Relaxed structures: AlAs0.875Sb0.125/GaAs0.4375Sb0.5625 on InP(001)

Each layer is strained to the substrate's lattice, and an alloy is one quasirandom cell.

A superlattice of the two layers (Al24As30Ga24Sb18), relaxed in r2SCAN:
96
Lattice="8.3226 0 0 0 8.3226 0 0 0 34.4937" pbc="T T T"
Al 0.134 4.065 0.629
Al 4.011 4.161 0.698
Al 4.163 0.001 0.838
Al 0.007 0.074 0.765
Sb 6.25 4.156 2.082
As 2.068 0.008 2.169
As 6.261 0.011 2.164
As 2.056 4.149 2.173
Al 2.087 2.071 3.541
Al 2.061 6.248 3.531
Al 6.23 2.005 3.593
Al 6.259 6.323 3.584
As 0.009 2.07 4.89
As 4.147 2.069 4.935
As 0.011 6.252 4.935
As 4.149 6.252 4.907
Al 8.321 4.136 6.249
Al 0.007 0.024 6.264
Al 4.161 4.165 6.276
Al 4.149 8.316 6.291
As 2.061 0.018 7.619
As 6.257 0.017 7.627
As 2.062 4.142 7.62
As 6.259 4.142 7.623
Al 1.983 6.253 8.927
Al 2.07 2.067 9.006
Al 6.248 2.081 9.028
Al 6.343 6.239 8.951
As 0.012 2.07 10.392
As 4.144 2.063 10.378
Sb 4.15 6.249 10.395
As 0.016 6.256 10.395
Al 0.084 4.159 11.736
Al 0.008 0.007 11.792
Al 4.059 4.049 11.818
Al 4.152 0.101 11.871
As 2.061 0.019 13.2
As 6.258 0.022 13.189
As 2.052 4.145 13.225
Sb 6.254 4.151 13.257
Al 2.048 2.068 14.587
Al 2.089 6.258 14.565
Al 6.266 1.955 14.692
Al 6.227 6.378 14.667
As 0.027 6.294 15.95
As 0.027 2.039 16.002
As 4.128 2.038 15.95
As 4.129 6.288 15.993
Ga 4.168 4.136 17.287
Ga 8.314 4.181 17.267
Ga 4.056 0.03 17.416
Ga 0.097 8.314 17.405
Sb 2.068 4.156 18.815
As 2.066 0.026 18.866
Sb 6.25 0.013 18.887
Sb 6.255 4.147 18.867
Ga 2.014 2.012 20.334
Ga 2.082 6.335 20.254
Ga 6.236 6.239 20.417
Ga 6.347 2.08 20.481
As 0.073 2.068 21.857
Sb 4.125 2.071 21.897
Sb 0.058 6.25 21.887
Sb 4.099 6.254 21.903
Ga 0.102 0.11 23.347
Ga 0.113 4.047 23.336
Ga 4.054 0.004 23.473
Ga 4.04 4.158 23.457
As 2.039 0.031 24.867
Sb 6.276 0.033 24.855
As 2.038 4.128 24.869
Sb 6.273 4.131 24.857
Ga 1.989 6.241 26.201
Ga 2.068 2.078 26.288
Ga 6.365 6.254 26.369
Ga 6.244 2.07 26.458
As 0.044 2.071 27.735
As 4.111 2.063 27.732
As 0.065 6.256 27.738
Sb 4.129 6.249 27.75
Ga 0.09 0.009 29.13
Ga 0.042 4.159 29.07
Ga 4.058 0.114 29.233
Ga 4.137 4.036 29.175
As 2.038 0.052 30.636
Sb 6.271 0.038 30.664
Sb 2.051 4.132 30.71
Sb 6.286 4.116 30.66
Ga 2.074 6.383 32.057
Ga 1.972 1.96 32.194
Ga 6.241 6.238 32.167
Ga 6.378 2.076 32.3
As 0.052 2.026 33.747
Sb 4.137 2.035 33.683
Sb 0.038 6.276 33.68
Sb 4.118 6.289 33.672
